Relaxed surfaces of Au7Pd8In3 (Cmmm)

Miller indices refer to the conventional cell with roughly a = 12.2 Å, b = 12.2 Å, c = 4.0 Å. A slab's termination, or an adsorbate's site, needn't be the most stable one. Unless it was free, the lattice is the bulk crystal's, which may come from another functional.

A (331) slab (28 Au, 12 In and 32 Pd atoms), relaxed in RPBE:
72
Lattice="8.9899 0 0 -0.2515 14.8235 0 0 0 21.6239" pbc="T T F"
Au 8.759 11.692 7.083
Au 1.258 14.165 7.15
In 7.157 14.219 7.057
In 4.377 4.285 7.224
Au 7.422 4.329 7.228
In 1.376 9.149 7.179
Au 7.284 9.221 7.21
Au 4.367 9.264 7.206
Au 4.165 14.181 7.228
Pd 2.929 1.845 7.343
Pd 5.896 1.836 7.278
Au 1.352 4.309 7.29
Pd 2.713 11.644 7.308
Pd 5.819 11.752 7.278
Pd 8.896 1.78 7.37
Pd 2.889 6.745 7.366
Pd 5.846 6.738 7.371
Pd -0.116 6.793 7.361
Pd -0.106 9.905 9.538
Pd 6.046 0.003 9.55
In 7.35 2.519 9.569
Pd 2.938 4.952 9.643
Pd 5.891 4.965 9.636
Pd 2.871 9.845 9.611
Pd 5.825 9.865 9.621
In 1.357 12.293 9.63
Au 7.295 12.336 9.609
Au 4.327 12.373 9.594
Au -0.233 14.816 9.605
Pd 2.707 14.783 9.644
Au 1.488 2.5 9.659
Au 4.422 2.474 9.676
Pd 8.867 4.916 9.706
Au 1.353 7.414 9.699
In 4.368 7.413 9.661
Au 7.397 7.465 9.664
Au 4.567 0.651 11.948
Au 7.385 10.535 11.925
Pd -0.129 13.032 11.918
Au 7.502 0.625 11.964
Au -0.018 3.133 12.019
Pd 6.032 3.166 11.98
Au 1.443 5.612 12.015
Au 4.411 5.576 12.029
In 7.382 5.656 11.994
Pd 2.914 8.084 12.003
Pd 5.867 8.104 12.013
Au 1.342 10.484 11.96
In 4.371 10.536 11.963
Pd 2.848 12.984 11.988
Pd 5.801 12.997 11.981
In 1.64 0.606 12.055
Pd 2.944 3.122 12.074
Pd 8.844 8.043 12.086
Pd 0.094 1.345 14.254
Pd 3.094 1.29 14.346
Pd 6.061 1.281 14.281
Pd 2.919 6.197 14.346
Pd 6.026 6.305 14.316
Pd -0.136 11.155 14.263
Pd 2.893 11.211 14.253
Pd 5.85 11.204 14.258
Au 7.386 13.64 14.334
Au 4.574 3.768 14.396
Au 1.454 8.728 14.414
Au 4.371 8.685 14.418
In 7.362 8.799 14.445
Au 1.317 13.62 14.396
In 4.361 13.663 14.4
Au 7.48 3.784 14.474
Au -0.02 6.256 14.541
In 1.581 3.73 14.567

A (331) slab with H added as an adsorbate (28 Au, 1 H, 12 In and 32 Pd atoms), relaxed in RPBE with the first 36 atoms held:
73
Lattice="8.9899 0 0 -0.2515 14.8235 0 0 0 21.6239" pbc="T T F"
Au 8.759 11.692 5.833
In 7.157 14.219 5.807
In 1.376 9.149 5.929
Au 1.258 14.165 5.9
Pd 5.896 1.836 6.028
Au 1.352 4.309 6.04
In 4.377 4.285 5.974
Au 7.422 4.329 5.978
Au 7.284 9.221 5.96
Au 4.367 9.264 5.956
Pd 5.819 11.752 6.028
Au 4.165 14.181 5.978
Pd 2.929 1.845 6.093
Pd 8.896 1.78 6.12
Pd 2.889 6.745 6.116
Pd 5.846 6.738 6.121
Pd -0.116 6.793 6.111
Pd 2.713 11.644 6.058
Pd 6.046 0.003 8.3
In 7.35 2.519 8.319
Pd -0.106 9.905 8.288
Au 4.327 12.373 8.344
Au 1.488 2.5 8.409
Au 4.422 2.474 8.426
Pd 2.938 4.952 8.393
Pd 5.891 4.965 8.386
Au 1.353 7.414 8.449
In 4.368 7.413 8.411
Au 7.397 7.465 8.414
Pd 2.871 9.845 8.361
Pd 5.825 9.865 8.371
In 1.357 12.293 8.38
Au 7.295 12.336 8.359
Au -0.233 14.816 8.355
Pd 2.707 14.783 8.394
Pd 8.867 4.916 8.456
Au 4.57 0.643 10.699
Au 7.502 0.623 10.714
Pd 6.032 3.162 10.728
In 7.381 5.654 10.741
Au 1.354 10.487 10.721
In 4.367 10.538 10.715
Au 7.371 10.536 10.691
Pd -0.13 13.028 10.67
Pd 2.844 12.979 10.74
Pd 5.805 12.988 10.735
In 1.639 0.605 10.804
Au -0.019 3.136 10.773
Pd 2.95 3.117 10.822
Au 1.452 5.61 10.764
Au 4.414 5.575 10.775
Pd 8.847 8.044 10.83
Pd 2.923 8.082 10.759
Pd 5.863 8.1 10.767
Pd 0.096 1.343 13.002
Pd 6.068 1.28 13.031
Pd -0.136 11.161 13.005
Pd 3.096 1.287 13.094
Pd 2.94 6.202 13.089
Pd 6.02 6.302 13.06
Pd 2.911 11.197 13.072
Pd 5.833 11.192 13.091
Au 7.385 13.635 13.086
Au 4.578 3.766 13.152
Au 7.476 3.777 13.23
Au 1.432 8.722 13.164
Au 4.374 8.67 13.224
In 7.38 8.78 13.203
Au 1.319 13.615 13.15
In 4.363 13.672 13.154
In 1.593 3.721 13.325
Au -0.009 6.235 13.279
H 4.353 10.54 13.93

A (331) slab with H added as an adsorbate (28 Au, 1 H, 12 In and 32 Pd atoms), relaxed in RPBE with the first 36 atoms held:
73
Lattice="8.9899 0 0 -0.2515 14.8235 0 0 0 21.6239" pbc="T T F"
Au 8.759 11.692 5.833
In 7.157 14.219 5.807
In 1.376 9.149 5.929
Au 1.258 14.165 5.9
Pd 5.896 1.836 6.028
Au 1.352 4.309 6.04
In 4.377 4.285 5.974
Au 7.422 4.329 5.978
Au 7.284 9.221 5.96
Au 4.367 9.264 5.956
Pd 5.819 11.752 6.028
Au 4.165 14.181 5.978
Pd 2.929 1.845 6.093
Pd 8.896 1.78 6.12
Pd 2.889 6.745 6.116
Pd 5.846 6.738 6.121
Pd -0.116 6.793 6.111
Pd 2.713 11.644 6.058
Pd 6.046 0.003 8.3
In 7.35 2.519 8.319
Pd -0.106 9.905 8.288
Au 4.327 12.373 8.344
Au 1.488 2.5 8.409
Au 4.422 2.474 8.426
Pd 2.938 4.952 8.393
Pd 5.891 4.965 8.386
Au 1.353 7.414 8.449
In 4.368 7.413 8.411
Au 7.397 7.465 8.414
Pd 2.871 9.845 8.361
Pd 5.825 9.865 8.371
In 1.357 12.293 8.38
Au 7.295 12.336 8.359
Au -0.233 14.816 8.355
Pd 2.707 14.783 8.394
Pd 8.867 4.916 8.456
Au 7.505 0.629 10.712
Au 4.573 0.65 10.7
Pd 6.031 3.168 10.733
In 7.38 5.656 10.736
Au 1.346 10.492 10.703
In 4.365 10.533 10.708
Au 7.396 10.533 10.682
Pd -0.124 13.035 10.669
Pd 2.861 12.981 10.747
Pd 5.811 12.995 10.729
In 1.646 0.607 10.808
Au -0.016 3.135 10.771
Pd 2.949 3.122 10.823
Au 1.448 5.61 10.762
Au 4.412 5.579 10.777
Pd -0.136 8.039 10.842
Pd 2.914 8.086 10.764
Pd 5.867 8.109 10.765
Pd 0.097 1.345 13.004
Pd 6.071 1.28 13.03
Pd 5.845 11.208 12.991
Pd 3.107 1.295 13.097
Au 4.58 3.772 13.148
Pd 2.915 6.197 13.091
Pd 6.031 6.292 13.06
Pd -0.109 11.15 13.053
Pd 2.893 11.212 13.063
Au 7.396 13.638 13.083
Au 7.489 3.776 13.229
Au 1.473 8.693 13.228
Au 4.395 8.678 13.188
In 7.355 8.79 13.203
Au 1.325 13.644 13.161
In 4.375 13.671 13.165
In 1.589 3.72 13.333
Au -0.014 6.256 13.274
H 1.381 10.53 13.836

A (331) slab with H added as an adsorbate (28 Au, 1 H, 12 In and 32 Pd atoms), relaxed in RPBE with the first 36 atoms held:
73
Lattice="8.9899 0 0 -0.2515 14.8235 0 0 0 21.6239" pbc="T T F"
Au 8.759 11.692 5.833
In 7.157 14.219 5.807
In 1.376 9.149 5.929
Au 1.258 14.165 5.9
Pd 5.896 1.836 6.028
Au 1.352 4.309 6.04
In 4.377 4.285 5.974
Au 7.422 4.329 5.978
Au 7.284 9.221 5.96
Au 4.367 9.264 5.956
Pd 5.819 11.752 6.028
Au 4.165 14.181 5.978
Pd 2.929 1.845 6.093
Pd 8.896 1.78 6.12
Pd 2.889 6.745 6.116
Pd 5.846 6.738 6.121
Pd -0.116 6.793 6.111
Pd 2.713 11.644 6.058
Pd 6.046 0.003 8.3
In 7.35 2.519 8.319
Pd -0.106 9.905 8.288
Au 4.327 12.373 8.344
Au 1.488 2.5 8.409
Au 4.422 2.474 8.426
Pd 2.938 4.952 8.393
Pd 5.891 4.965 8.386
Au 1.353 7.414 8.449
In 4.368 7.413 8.411
Au 7.397 7.465 8.414
Pd 2.871 9.845 8.361
Pd 5.825 9.865 8.371
In 1.357 12.293 8.38
Au 7.295 12.336 8.359
Au -0.233 14.816 8.355
Pd 2.707 14.783 8.394
Pd 8.867 4.916 8.456
Au 4.567 0.643 10.703
Au 7.498 0.626 10.714
Pd 6.035 3.162 10.732
In 7.38 5.663 10.742
Au 1.343 10.488 10.704
In 4.374 10.541 10.714
Au 7.389 10.536 10.673
Pd -0.124 13.041 10.666
Pd 2.849 12.985 10.74
Pd 5.809 13.001 10.729
In 1.655 0.603 10.797
Au -0.02 3.134 10.766
Pd 2.945 3.113 10.837
Au 1.449 5.611 10.766
Au 4.414 5.572 10.775
Pd 8.849 8.046 10.837
Pd 2.92 8.089 10.754
Pd 5.865 8.112 10.762
Pd 0.121 1.343 12.99
Pd -0.123 11.17 12.999
Pd 2.895 11.216 13.002
Pd 5.861 11.213 13.007
Pd 6.074 1.283 13.056
Pd 2.925 6.215 13.084
Pd 6.033 6.322 13.06
In 4.374 13.646 13.149
Au 7.405 13.651 13.089
Pd 3.099 1.292 13.186
Au 7.504 3.791 13.229
Au 4.58 3.855 13.179
Au 1.467 8.742 13.164
Au 4.376 8.699 13.19
In 7.369 8.817 13.202
Au 1.324 13.628 13.161
In 1.566 3.75 13.333
Au -0.022 6.288 13.294
H 4.658 2.034 13.779
